Relaxed structures: P63/mmc BN(0001) on Pnnm RuP2(010)

8 cells of BN(0001) on 3 of RuP2(010), with [11-20] along [100]; the film is strained by +2.0% and +0.0% in the plane and +0.6% along its normal. The learned potential PET-MAD placed the film on the substrate, for up to three pairs of terminations. DFT then relaxed up to 6 Å on each side of the interface, with the rest of the substrate held and the rest of the film rigid, and the same atoms of each slab alone.

The strained slab of P63/mmc BN(0001) alone (48 B and 48 N atoms), relaxed in r2SCAN+rVV10:
96
Lattice="0 5.1046 0 -8.6668 0 0 0 0 30.24" pbc="T T F"
N -7.226 0.236 6.754
B -5.776 0.236 6.755
N -2.892 0.236 6.754
B -1.442 0.236 6.755
B -7.942 1.512 6.755
N -5.059 1.512 6.754
B -3.609 1.513 6.754
N -0.726 1.513 6.754
N -7.226 2.788 6.754
B -5.776 2.788 6.755
N -2.892 2.788 6.754
B -1.442 2.788 6.755
B -7.942 4.064 6.755
N -5.059 4.064 6.754
B -3.609 4.065 6.754
N -0.726 4.064 6.754
B -7.224 0.244 10.106
N -5.774 0.243 10.106
B -2.89 0.243 10.107
N -1.44 0.244 10.106
N -7.941 1.52 10.106
B -5.057 1.52 10.106
N -3.607 1.52 10.106
B -0.724 1.52 10.105
B -7.223 2.796 10.106
N -5.774 2.796 10.106
B -2.89 2.796 10.106
N -1.44 2.796 10.106
N -7.941 4.072 10.106
B -5.057 4.072 10.106
N -3.607 4.072 10.106
B -0.724 4.072 10.106
N -7.231 0.247 13.491
B -5.781 0.247 13.491
N -2.897 0.247 13.491
B -1.447 0.247 13.491
B -7.947 1.523 13.491
N -5.064 1.523 13.491
B -3.614 1.523 13.491
N -0.73 1.523 13.491
N -7.231 2.799 13.491
B -5.781 2.799 13.491
N -2.897 2.799 13.491
B -1.447 2.799 13.491
B -7.947 4.075 13.491
N -5.064 4.075 13.491
B -3.614 4.075 13.491
N -0.73 4.075 13.491
B -7.23 0.248 16.748
N -5.781 0.248 16.748
B -2.897 0.248 16.748
N -1.447 0.248 16.748
N -7.947 1.525 16.748
B -5.064 1.525 16.748
N -3.614 1.525 16.748
B -0.73 1.525 16.748
B -7.23 2.801 16.748
N -5.781 2.801 16.748
B -2.897 2.801 16.748
N -1.447 2.801 16.748
N -7.947 4.077 16.748
B -5.064 4.077 16.748
N -3.614 4.077 16.748
B -0.73 4.077 16.748
N -7.232 0.237 20.127
B -5.782 0.237 20.127
N -2.899 0.237 20.127
B -1.449 0.237 20.127
B -7.949 1.513 20.127
N -5.065 1.513 20.127
B -3.615 1.513 20.127
N -0.732 1.513 20.127
N -7.232 2.789 20.127
B -5.782 2.789 20.127
N -2.899 2.789 20.127
B -1.449 2.789 20.127
B -7.949 4.066 20.127
N -5.065 4.065 20.127
B -3.615 4.066 20.127
N -0.732 4.065 20.127
B -7.215 0.243 23.485
N -5.766 0.242 23.486
B -2.882 0.243 23.485
N -1.432 0.242 23.486
N -7.932 1.518 23.486
B -5.048 1.519 23.485
N -3.599 1.518 23.486
B -0.715 1.519 23.485
B -7.215 2.795 23.485
N -5.766 2.795 23.486
B -2.882 2.795 23.485
N -1.432 2.795 23.486
N -7.932 4.071 23.486
B -5.048 4.071 23.485
N -3.599 4.071 23.486
B -0.715 4.071 23.485
